Relaxed point defects in Mo2AlC (P63/mmc)

Each is one defect in a periodic cell, named by the atoms that it adds and removes. Nearby atoms may have rearranged, and its site needn't be the most stable one. Unless it was free, the lattice is the bulk crystal's, which may come from another functional.

One Mo vacancy (Al24C24Mo47), relaxed in r2SCAN:
95
Lattice="-9.034 -5.2158 0 9.034 -5.2158 0 0 0 13.454" pbc="T T T"
C -4.517 -7.822 0.002
C 4.517 -7.822 0.002
C -3.013 -5.217 0.002
C 3.013 -5.217 0.002
C -1.504 -2.609 0.002
C 1.504 -2.609 0.002
Mo -1.502 -9.56 1.192
Mo 1.502 -9.56 1.192
Mo -6.02 -6.953 1.208
Mo -3.012 -6.954 1.202
Mo 0 -6.959 1.192
Mo 3.012 -6.954 1.202
Mo 6.02 -6.953 1.208
Mo -4.517 -4.35 1.208
Mo -1.503 -4.345 1.208
Mo 1.503 -4.345 1.208
Mo 4.517 -4.35 1.208
Mo 0 -1.739 1.202
Al -2.992 -8.701 3.366
Al 0 -8.693 3.351
Al 2.992 -8.701 3.366
Al -7.531 -6.064 3.366
Al -4.504 -6.093 3.362
Al -1.489 -6.098 3.366
Al 1.489 -6.098 3.366
Al 4.504 -6.093 3.362
Al 7.531 -6.064 3.366
Al -3.011 -3.477 3.369
Al 0 -3.462 3.362
Al 3.011 -3.477 3.369
Mo -2.995 -6.964 5.537
Mo 2.995 -6.964 5.537
Mo -4.506 -4.351 5.522
Mo 4.506 -4.351 5.522
Mo -1.507 -4.335 5.522
Mo 1.507 -4.335 5.522
Mo -3.021 -1.745 5.522
Mo 0 -1.72 5.537
Mo 3.021 -1.745 5.522
Mo -1.47 -9.542 5.568
Mo 1.47 -9.542 5.568
Mo 0 -6.996 5.568
C -6.044 -5.203 6.733
C -3.02 -5.211 6.724
C 0 -5.24 6.733
C 3.02 -5.211 6.724
C 6.044 -5.203 6.733
C -4.509 -2.603 6.724
C -1.505 -2.618 6.724
C 1.505 -2.618 6.724
C 4.509 -2.603 6.724
C 0 -10.403 6.77
C -1.481 -7.838 6.77
C 1.481 -7.838 6.77
Mo -3.004 -8.665 7.906
Mo 3.004 -8.665 7.906
Mo -4.526 -6.08 7.941
Mo -1.527 -6.106 7.906
Mo 1.527 -6.106 7.906
Mo 4.526 -6.08 7.941
Mo -3.011 -3.477 7.908
Mo 0 -3.488 7.941
Mo 3.011 -3.477 7.908
Mo -1.478 -0.877 7.906
Mo 1.478 -0.877 7.906
Al -1.482 -9.549 10.066
Al 1.482 -9.549 10.066
Al -2.97 -6.979 10.079
Al 0 -6.982 10.066
Al 2.97 -6.979 10.079
Al -1.516 -4.361 10.085
Al 1.516 -4.361 10.085
Al -4.524 -4.33 10.085
Al 4.524 -4.33 10.085
Al -2.993 -1.74 10.085
Al 0 -1.69 10.079
Al 2.993 -1.74 10.085
Mo 0 -8.693 12.2
Mo -4.515 -6.086 12.238
Mo 4.515 -6.086 12.238
Mo 0 -3.475 12.238
Mo -1.511 -6.079 12.253
Mo 1.511 -6.079 12.253
Mo -6.015 -3.476 12.253
Mo -3.011 -3.477 12.254
Mo 3.011 -3.477 12.254
Mo 6.015 -3.476 12.253
Mo -1.508 -0.876 12.253
Mo 1.508 -0.876 12.253
C 0 -10.427 13.438
C -1.501 -7.826 13.438
C 1.501 -7.826 13.438
C -6.019 -5.218 13.45
C 0 -5.212 13.45
C 6.019 -5.218 13.45
